Relaxed surfaces of GaLiO2 (I41/amd)

Miller indices refer to the conventional cell with roughly a = 4.0 Å, c = 8.6 Å. A slab's termination, or an adsorbate's site, needn't be the most stable one. Unless it was free, the lattice is the bulk crystal's, which may come from another functional.

A (100) slab (12 Ga, 12 Li and 24 O atoms), relaxed in r2SCAN+rVV10:
48
Lattice="4.0193 0 0 0 8.4598 0 0 0 24.1083" pbc="T T F"
O 2.01 0.228 6.938
O 0 1.887 6.938
Li 0 4.305 6.939
Li 2.01 6.269 6.939
O 2.01 4.007 7.017
O 0 6.568 7.017
Ga 2.01 2.132 7.117
Ga 0 8.442 7.117
Ga 2.01 4.228 8.994
O 0 4.394 9.016
O 2.01 6.181 9.016
Ga 0 6.347 8.994
Li 2.01 -0.001 9.075
Li 0 2.116 9.075
O 2.01 2.25 9.066
O 0 8.325 9.066
O 2.01 4.056 11.03
Li 0 4.235 11.025
Li 2.01 6.34 11.025
O 0 6.519 11.03
Ga 0 0 11.075
O 2.01 0.169 11.069
O 0 1.946 11.069
Ga 2.01 2.115 11.075
Ga 2.01 4.23 13.033
O 0 4.399 13.039
O 2.01 6.176 13.039
Ga 0 6.344 13.033
Li 2.01 0.005 13.083
Li 0 2.11 13.083
O 2.01 2.289 13.078
O 0 8.286 13.078
O 2.01 4.095 15.042
Li 0 4.229 15.033
Li 2.01 6.345 15.033
O 0 6.48 15.042
O 2.01 0.164 15.093
O 0 1.951 15.093
Ga 2.01 2.117 15.114
Ga 0 8.458 15.114
Ga 2.01 4.212 16.991
Ga 0 6.362 16.991
O 2.01 2.338 17.091
O 0 8.237 17.091
Li 2.01 0.075 17.17
Li 0 2.04 17.17
O 0 4.458 17.171
O 2.01 6.117 17.171

A (101) slab (6 Ga, 6 Li and 12 O atoms), relaxed in r2SCAN+rVV10:
24
Lattice="4.0193 0 0 -2.0097 4.683 0 0 0 24.0436" pbc="T T F"
Li 0 1.385 7.029
O 2.01 1.368 7.105
O 0 3.145 8.007
Ga 2.01 2.937 8.069
O 0 0.05 8.65
Ga 2.01 0.252 8.698
O 2.01 1.946 9.729
Li 0 2.239 9.844
Li 2.01 4.094 10.676
O 0 4.157 10.712
Ga 2.01 1.22 11.571
O 0 1.377 11.641
O 2.01 3 12.402
Ga 0 3.158 12.472
O 2.01 0.221 13.332
Li 0 0.283 13.368
Li 2.01 2.138 14.2
O 0 2.431 14.314
Ga 0 4.125 15.345
O 2.01 4.328 15.393
O 2.01 1.232 16.036
Ga 0 1.44 15.974
O 0 3.009 16.938
Li 2.01 2.992 17.015
